Relaxed crystal structures

Li10Mn2O7 (C2), relaxed in PBE:
{"group": "C2", "cell": {"a": 10.445, "b": 4.689, "c": 7.499, "beta": 99.18}, "sites": [["Mn", "4c", 0.8402, 0.25, 0.0683], ["O", "2a", 0, 0.0319, 0], ["O", "4c", 0.7056, -0.0133, 0.1638], ["O", "4c", 0.9283, 0.4531, 0.2972], ["O", "4c", 0.1386, -0.0348, 0.4293], ["Li", "4c", 0.0741, 0.2322, 0.237], ["Li", "4c", 0.0542, 0.7365, 0.1862], ["Li", "4c", 0.7727, 0.2158, 0.3836], ["Li", "4c", 0.7982, 0.7215, 0.3312], ["Li", "2b", 0, 0.1964, 0.5], ["Li", "2b", 0, 0.7038, 0.5]]}

Li5MnO3 (P21/m), relaxed in PBE:
{"group": "P2_1/m", "cell": {"a": 3.089, "b": 3.383, "c": 16.08, "beta": 95.47}, "sites": [["Li", "2e", 0.1, 0.25, 0.1973], ["Li", "2e", 0.1757, 0.25, 0.3499], ["Li", "2e", 0.2482, 0.25, 0.4965], ["Li", "2e", 0.3197, 0.25, 0.6407], ["Li", "2e", 0.389, 0.25, 0.7805], ["Mn", "2e", 0.469, 0.25, 0.9417], ["O", "2e", 0.6415, 0.25, 0.2811], ["O", "2e", 0.7857, 0.25, 0.5721], ["O", "2e", 0.9277, 0.25, 0.8583]]}

Li11Mn2O7 (P1), relaxed in PBE:
{"group": "P1", "cell": {"a": 5.89, "b": 4.923, "c": 7.484, "alpha": 86.01, "beta": 99.41, "gamma": 68.42}, "sites": [["Mn", "1a", 0.714, 0.643, 0.071], ["Mn", "1a", 0.2186, 0.1053, 1.0002], ["O", "1a", 0.0143, -0.1317, -0.0252], ["O", "1a", 0.3533, 0.2864, 0.1878], ["O", "1a", 0.5984, 0.5934, 0.8313], ["O", "1a", 0.8214, 0.5476, 0.3318], ["O", "1a", 0.1815, 0.3446, 0.7428], ["O", "1a", 0.2336, 0.8532, 0.4541], ["O", "1a", 0.6989, 0.069, 0.5817], ["Li", "1a", 0.3124, 0.5471, 0.935], ["Li", "1a", 0.1117, 0.2232, 0.3113], ["Li", "1a", 0.1597, 0.6894, 0.222], ["Li", "1a", 0.751, 0.1813, 0.8331], ["Li", "1a", 0.8861, 0.683, 0.7781], ["Li", "1a", 0.6094, 0.3278, 0.3502], ["Li", "1a", 0.5246, 0.8975, 0.3717], ["Li", "1a", 0.4255, -0.0289, 0.668], ["Li", "1a", 0.4038, 0.4925, 0.6248], ["Li", "1a", -0.024, 0.2017, 0.5838], ["Li", "1a", -0.0368, 0.7524, 0.4918]]}

LiMnO (I4/mmm), relaxed in PBE:
{"group": "I4/mmm", "cell": {"a": 8.619, "c": 3.794}, "sites": [["Mn", "8h", 0.1579, 0.1579, 0], ["O", "8i", 0.3107, 0, 0], ["Li", "8j", 0.1493, 0.5, 0]]}
